Relaxed structures from a DFT study of a Si dangling bond (backed by three O) near the interface of SiO2 on Si(001) (model 2)

They can include metastable forms and reference structures, such as a clean host or a free molecule. Learned potentials proposed many of the starting structures, and made any amorphous part.

A reaction's end (FH7O84Si167), relaxed in HSE06:
259
Lattice="12.1738 0 0 0 12.1738 0 0.0833 -0.0539 29.9199" pbc="T T T"
H 12.101 8.158 0.074
Si 9.047 6.936 0.232
Si 7.031 10.739 0.56
Si 4.109 5.249 0.686
O 7.836 7.918 0.696
Si 0.936 0.403 0.84
O 8.6 5.564 0.958
Si 10.057 3.005 1.125
O 3.899 6.799 1.09
Si 11.145 7.744 1.112
H 3.532 1.223 1.171
Si 4.92 1.751 1.245
Si 0.015 4.094 1.244
O 2.048 11.426 1.173
Si 10.915 11.636 1.286
O 2.991 9.097 1.908
Si 7.314 8.839 1.964
Si 6.157 0.046 2.232
Si 1.133 2.334 2.311
Si 8.737 4.587 2.263
Si 4.745 3.755 2.382
Si 3.548 7.651 2.435
Si 9.927 1.142 2.507
Si 12.048 6.065 2.484
Si 10.995 9.646 2.485
Si 2.518 10.56 2.474
Si 5.591 8.005 3.529
Si 6.74 4.268 3.554
Si 9.033 9.186 3.637
Si 4.36 11.493 3.628
Si 7.934 0.657 3.654
Si 2.961 3.002 3.686
Si 1.796 6.674 3.713
Si 10.275 5.457 3.843
Si 0.639 10.216 3.841
Si 11.653 1.811 3.89
Si 6.133 6.125 4.907
Si 3.683 1.162 4.981
Si 7.311 2.474 5.003
Si 4.943 9.716 5.032
Si 8.495 10.991 5.031
Si 2.394 4.835 5.055
Si 9.64 7.35 5.058
Si 0.053 12.102 5.137
Si 10.976 3.653 5.17
Si 1.226 8.425 5.179
Si 4.293 5.477 6.311
Si 1.899 0.56 6.42
Si 5.489 1.827 6.356
Si 9.115 3.031 6.433
Si 7.858 6.701 6.413
Si 11.503 7.885 6.439
Si 3.106 9.092 6.41
Si 6.709 10.359 6.415
Si 10.34 11.536 6.409
Si 0.623 4.269 6.491
Si 6.099 0.011 7.742
Si 4.885 3.658 7.717
Si 3.683 7.268 7.746
Si 9.744 1.19 7.763
Si 1.256 2.396 7.77
Si 8.504 4.871 7.767
Si 12.146 6.087 7.82
Si 7.282 8.528 7.772
Si 10.941 9.726 7.783
Si 2.487 10.918 7.775
Si 7.926 0.582 9.108
Si 11.59 1.775 9.113
Si 3.072 3.036 9.113
Si 6.691 4.247 9.123
Si 1.837 6.714 9.118
Si 5.467 7.915 9.13
Si 9.111 9.117 9.123
Si 0.625 10.331 9.111
Si 4.296 11.571 9.118
Si 10.322 5.459 9.152
Si 2.446 4.873 10.449
Si 3.673 1.202 10.486
Si 7.293 2.387 10.458
Si 10.948 3.596 10.454
Si 6.103 6.098 10.469
Si 9.729 7.315 10.485
Si 1.229 8.534 10.5
Si 4.873 9.756 10.483
Si 8.531 10.944 10.483
Si 12.2 12.132 10.503
Si 9.122 2.956 11.8
Si 0.605 4.25 11.773
Si 4.278 5.482 11.805
Si 7.913 6.729 11.843
Si 11.548 7.939 11.843
Si 6.699 10.369 11.83
Si 1.864 0.563 11.863
Si 5.49 1.789 11.857
Si 3.048 9.187 11.855
Si 10.368 11.5 11.858
Si 1.252 2.441 13.117
Si 8.503 4.819 13.073
Si 12.126 6.069 13.112
Si 3.692 7.336 13.124
Si 9.715 1.131 13.194
Si 4.91 3.656 13.158
Si 7.355 8.603 13.202
Si 10.986 9.722 13.31
Si 2.435 10.943 13.334
Si 6.037 12.124 13.252
Si 11.603 1.792 14.424
Si 10.274 5.422 14.439
Si 1.803 6.741 14.355
Si 3.085 3.038 14.47
Si 6.748 4.26 14.509
Si 5.521 7.962 14.489
Si 7.877 0.512 14.58
Si 9.138 9.167 14.683
Si 0.606 10.346 14.75
Si 4.269 11.497 14.734
Si 10.973 3.594 15.747
Si 2.548 4.983 15.656
Si 7.402 2.433 15.833
Si 6.363 6.203 15.78
Si 9.404 7.111 15.837
Si 3.664 1.285 15.931
Si 12.16 0.149 15.991
Si 1.162 8.345 15.952
Si 4.861 9.565 16.098
Si 8.492 10.983 16.138
O 7.874 6.653 16.401
Si 0.612 4.484 16.907
Si 4.232 6.038 16.981
Si 11.485 7.283 17.096
Si 10.112 0.277 17.214
Si 5.557 1.985 17.167
Si 9.355 2.604 17.158
Si 1.796 0.928 17.32
Si 3.212 8.213 17.266
O 12.117 5.847 17.549
Si 6.748 9.961 17.523
O 5.315 3.344 18.024
O 5.983 0.846 18.234
H 2.167 11.983 18.221
Si 1.463 3.022 18.477
O 11.332 8.055 18.506
O 9.136 3.378 18.615
Si 4.279 4.416 18.65
O 2.996 8.484 18.876
O 2.893 3.636 18.977
Si 6.007 11.606 18.996
O 9.955 10.162 19.136
Si 7.287 8.412 19.345
O 8.839 7.87 19.416
Si 10.523 11.655 19.365
O 6.266 7.144 19.503
Si 10.259 8.64 19.533
O 4.542 11.346 19.635
O 0.502 2.964 19.779
O 12.082 11.703 19.842
O 4.891 4.948 20.044
Si 8.922 3.221 20.216
O 7.073 11.708 20.221
O 7.909 1.989 20.468
Si 2.937 8.301 20.485
O 9.658 0.065 20.609
Si 5.39 6.36 20.637
H 7.072 9.239 20.552
O 2.345 0.011 20.81
H 4.171 2.108 20.796
Si 8.141 0.477 20.937
O 10.333 2.881 20.911
O 1.444 7.879 20.936
H 4.89 2.202 20.959
O 8.261 4.492 20.972
O 4.077 7.251 20.985
O 10.989 8.655 20.96
Si 3.663 11.245 20.983
Si 11.915 2.769 21.178
O 3.229 9.713 21.19
Si 0.766 12.112 21.168
O 0.197 1.33 21.745
Si 12.203 7.904 21.721
O 11.704 6.376 21.824
O 6.314 5.97 21.917
O 0.114 3.86 22.287
Si 7.352 4.774 22.301
O 0.63 10.995 22.295
O 4.555 11.656 22.253
F 7.947 0.354 22.493
O 6.613 3.397 22.75
Si 11.999 5.285 22.962
O 0.127 8.641 23.168
O 8.252 5.217 23.576
Si 12.223 10.212 23.564
O 4.997 1.543 23.736
O 1.136 5.778 23.739
Si 4.621 -0.017 23.781
O 10.713 10.739 23.809
O 10.806 5.29 24.031
Si 6.116 2.632 24.094
O 3.167 11.913 24.448
Si 9.415 4.784 24.625
O 5.725 11.379 24.648
O 9.541 3.174 24.745
O 8.217 10.596 24.819
O 7.313 1.889 24.897
O 0.98 10.497 24.861
O 5.438 3.739 25.04
O 3.213 5.238 25.042
O 5.594 6.346 24.966
O 6.317 8.864 24.979
Si 9.726 11.092 25.041
O 9.644 0.531 25.237
Si 1.63 5.407 25.215
Si 6.732 10.371 25.376
Si 8.831 1.915 25.463
Si 4.724 5.091 25.497
Si 2.389 10.982 25.503
O 0.96 3.983 25.643
Si 6.03 7.586 25.901
O 3.299 9.71 25.912
O 9.179 5.458 26.08
O 1.249 6.624 26.215
O 10.33 10.198 26.244
O 2.9 2.456 26.556
Si 1.372 2.912 26.793
O 7.352 7.225 26.753
O 0.441 1.564 26.86
O 4.832 7.892 26.939
O 2.133 11.764 26.889
O 8.805 2.223 27.046
O 6.662 10.524 27.006
O 4.733 5.133 27.113
H 3.613 2.62 27.178
Si 8.259 6.008 27.293
Si 3.72 8.988 27.305
O 12.013 8.508 27.524
Si 1.078 7.431 27.608
Si 11.129 9.882 27.596
Si 0.899 0.233 27.697
O 7.296 4.789 27.774
O 2.416 8.287 27.947
O 12.01 11.21 27.89
O 5.413 2.896 28.099
O 1.166 3.693 28.175
Si 5.761 4.486 28.158
O 5.489 0.272 28.299
O 4.418 10.029 28.344
Si 5.827 10.849 28.381
O 9.289 0.155 28.538
O 9.127 6.572 28.545
Si 8.877 1.719 28.56
O 0.905 6.277 28.749
O 10.002 9.791 28.78
Si 5.854 1.657 29.058
O 1.278 0.734 29.193
O 7.446 1.807 29.296
Si 1.301 4.793 29.325
O 9.858 2.65 29.44
O 5.473 5.11 29.61
Si 9.395 11.091 29.612
O 2.86 4.744 29.807

A reaction's end (FH5O84Si167), relaxed in HSE06:
257
Lattice="12.1738 0 0 0 12.1738 0 0.0833 -0.0539 29.9199" pbc="T T T"
H 12.097 8.16 0.073
Si 9.046 6.938 0.232
Si 7.029 10.741 0.557
Si 4.105 5.25 0.686
O 7.834 7.92 0.696
Si 0.934 0.404 0.839
O 8.599 5.566 0.958
Si 10.055 3.006 1.124
O 3.889 6.798 1.091
Si 11.142 7.746 1.113
H 3.529 1.224 1.172
Si 4.917 1.752 1.246
Si 0.013 4.096 1.245
O 2.046 11.426 1.173
Si 10.912 11.637 1.286
O 2.987 9.098 1.909
Si 7.311 8.841 1.964
Si 6.155 0.046 2.232
Si 1.131 2.335 2.311
Si 8.735 4.588 2.263
Si 4.742 3.756 2.383
Si 3.544 7.651 2.436
Si 9.925 1.144 2.507
Si 12.045 6.067 2.486
Si 10.992 9.647 2.486
Si 2.515 10.56 2.475
Si 5.588 8.005 3.528
Si 6.737 4.269 3.554
Si 9.03 9.187 3.637
Si 4.358 11.493 3.629
Si 7.932 0.657 3.654
Si 2.959 3.002 3.687
Si 1.793 6.675 3.716
Si 10.272 5.457 3.844
Si 0.636 10.216 3.843
Si 11.651 1.811 3.891
Si 6.13 6.125 4.908
Si 3.68 1.162 4.982
Si 7.309 2.474 5.003
Si 4.94 9.715 5.033
Si 8.493 10.991 5.032
Si 2.392 4.835 5.056
Si 9.637 7.351 5.059
Si 0.05 12.102 5.138
Si 10.974 3.652 5.171
Si 1.223 8.425 5.181
Si 4.291 5.476 6.313
Si 1.897 0.56 6.421
Si 5.487 1.827 6.357
Si 9.113 3.03 6.434
Si 7.856 6.701 6.414
Si 11.501 7.884 6.441
Si 3.104 9.091 6.412
Si 6.706 10.358 6.416
Si 10.338 11.536 6.411
Si 0.62 4.269 6.493
Si 6.097 0.01 7.743
Si 4.883 3.657 7.718
Si 3.681 7.268 7.748
Si 9.741 1.189 7.765
Si 1.254 2.395 7.772
Si 8.501 4.87 7.768
Si 12.143 6.087 7.821
Si 7.279 8.528 7.774
Si 10.939 9.725 7.785
Si 2.485 10.918 7.777
Si 7.924 0.58 9.11
Si 11.588 1.774 9.115
Si 3.07 3.034 9.114
Si 6.689 4.246 9.125
Si 1.834 6.713 9.12
Si 5.465 7.913 9.132
Si 9.11 9.116 9.125
Si 0.623 10.33 9.113
Si 4.294 11.569 9.12
Si 10.32 5.458 9.154
Si 3.671 1.201 10.488
Si 7.291 2.385 10.46
Si 10.946 3.595 10.457
Si 2.445 4.872 10.45
Si 6.101 6.096 10.472
Si 9.728 7.313 10.487
Si 1.228 8.533 10.502
Si 4.872 9.754 10.486
Si 8.529 10.942 10.486
Si 12.198 12.13 10.505
Si 9.12 2.954 11.803
Si 0.603 4.248 11.776
Si 4.276 5.48 11.807
Si 7.912 6.727 11.845
Si 11.547 7.937 11.845
Si 6.697 10.366 11.833
Si 1.862 0.561 11.865
Si 5.488 1.787 11.859
Si 3.046 9.185 11.858
Si 10.367 11.498 11.861
Si 1.251 2.439 13.12
Si 8.503 4.817 13.076
Si 12.125 6.067 13.115
Si 3.69 7.334 13.127
Si 9.713 1.129 13.197
Si 4.908 3.654 13.16
Si 7.353 8.6 13.206
Si 10.984 9.719 13.313
Si 2.433 10.941 13.338
Si 6.035 12.122 13.254
Si 11.602 1.789 14.427
Si 10.274 5.418 14.443
Si 1.802 6.738 14.359
Si 3.084 3.035 14.474
Si 6.746 4.258 14.511
Si 5.519 7.958 14.493
Si 7.875 0.51 14.582
Si 9.136 9.164 14.687
Si 4.268 11.495 14.737
Si 0.604 10.342 14.753
Si 2.549 4.98 15.66
Si 7.402 2.433 15.834
Si 10.976 3.592 15.751
Si 6.361 6.199 15.786
Si 9.404 7.107 15.841
Si 3.663 1.283 15.936
Si 12.157 0.145 15.993
Si 1.159 8.341 15.956
Si 4.858 9.561 16.1
Si 8.489 10.98 16.141
O 7.873 6.65 16.404
Si 0.617 4.478 16.915
Si 4.231 6.031 16.991
Si 11.483 7.277 17.101
Si 10.108 0.275 17.216
Si 5.559 1.985 17.171
Si 9.355 2.603 17.159
Si 1.794 0.922 17.323
Si 3.21 8.209 17.27
Si 6.745 9.957 17.526
O 12.119 5.842 17.555
O 5.32 3.338 18.038
O 5.992 0.845 18.234
H 2.165 11.973 18.219
Si 1.467 3.012 18.485
O 11.327 8.047 18.513
O 9.136 3.378 18.615
Si 4.277 4.405 18.662
O 2.993 8.486 18.879
O 2.901 3.612 18.993
Si 6.006 11.605 18.996
O 9.952 10.159 19.134
Si 7.28 8.405 19.347
O 8.832 7.869 19.424
Si 10.516 11.653 19.366
O 6.26 7.135 19.5
Si 10.255 8.638 19.537
O 4.534 11.36 19.627
O 0.498 2.959 19.781
O 12.075 11.703 19.844
O 4.885 4.938 20.059
Si 8.918 3.221 20.215
O 7.066 11.704 20.226
O 7.906 1.987 20.464
Si 2.937 8.305 20.488
O 9.65 0.06 20.611
Si 5.386 6.356 20.64
H 7.056 9.231 20.554
O 2.337 0.016 20.805
Si 8.134 0.477 20.938
O 10.329 2.879 20.913
O 1.444 7.887 20.942
O 8.259 4.493 20.97
O 4.074 7.251 20.986
O 10.986 8.658 20.964
Si 3.656 11.253 20.975
Si 11.91 2.767 21.18
O 3.235 9.718 21.189
Si 0.76 12.113 21.169
Si 12.2 7.907 21.724
O 0.188 1.329 21.75
O 11.704 6.379 21.825
O 6.314 5.974 21.918
O 4.55 11.681 22.239
O 0.11 3.861 22.287
Si 7.351 4.776 22.299
O 0.629 10.994 22.294
F 7.942 0.359 22.494
O 6.611 3.401 22.749
Si 11.997 5.286 22.962
O 0.122 8.642 23.172
O 8.253 5.222 23.573
Si 12.22 10.215 23.564
O 4.989 1.553 23.728
O 1.136 5.778 23.738
Si 4.617 -0.008 23.772
O 10.711 10.745 23.809
O 10.806 5.291 24.032
Si 6.111 2.637 24.09
O 3.165 11.915 24.441
Si 9.412 4.787 24.624
O 5.723 11.384 24.633
O 9.535 3.176 24.745
O 8.214 10.599 24.815
O 7.306 1.892 24.896
O 0.978 10.5 24.86
O 5.434 3.743 25.039
O 3.211 5.244 25.044
O 5.594 6.35 24.967
O 6.312 8.869 24.976
Si 9.722 11.095 25.041
O 9.638 0.535 25.238
Si 1.628 5.409 25.215
Si 6.727 10.377 25.369
Si 8.824 1.918 25.463
Si 4.723 5.096 25.498
Si 2.388 10.986 25.5
O 0.96 3.983 25.642
Si 6.029 7.592 25.9
O 3.299 9.715 25.908
O 9.176 5.463 26.079
O 1.244 6.625 26.215
O 10.326 10.201 26.243
O 2.896 2.454 26.566
Si 1.368 2.914 26.794
O 7.352 7.232 26.752
O 0.438 1.565 26.859
O 4.832 7.897 26.939
O 2.132 11.767 26.886
O 8.799 2.225 27.047
O 6.654 10.533 26.998
O 4.732 5.136 27.114
H 3.613 2.633 27.18
Si 8.258 6.014 27.292
Si 3.718 8.993 27.302
O 12.01 8.51 27.525
Si 1.076 7.433 27.607
Si 11.127 9.884 27.594
Si 0.898 0.235 27.696
O 7.294 4.796 27.774
O 2.413 8.291 27.942
O 12.009 11.211 27.888
O 5.413 2.902 28.101
O 1.154 3.698 28.174
Si 5.76 4.492 28.159
O 5.485 0.278 28.298
O 4.415 10.034 28.342
Si 5.823 10.855 28.377
O 9.287 0.158 28.538
O 9.125 6.576 28.545
Si 8.874 1.721 28.56
O 0.907 6.281 28.751
O 10.001 9.794 28.779
Si 5.851 1.661 29.059
O 1.277 0.734 29.192
O 7.443 1.809 29.298
Si 1.299 4.796 29.325
O 9.856 2.652 29.439
O 5.471 5.115 29.611
Si 9.393 11.093 29.611
O 2.86 4.742 29.801
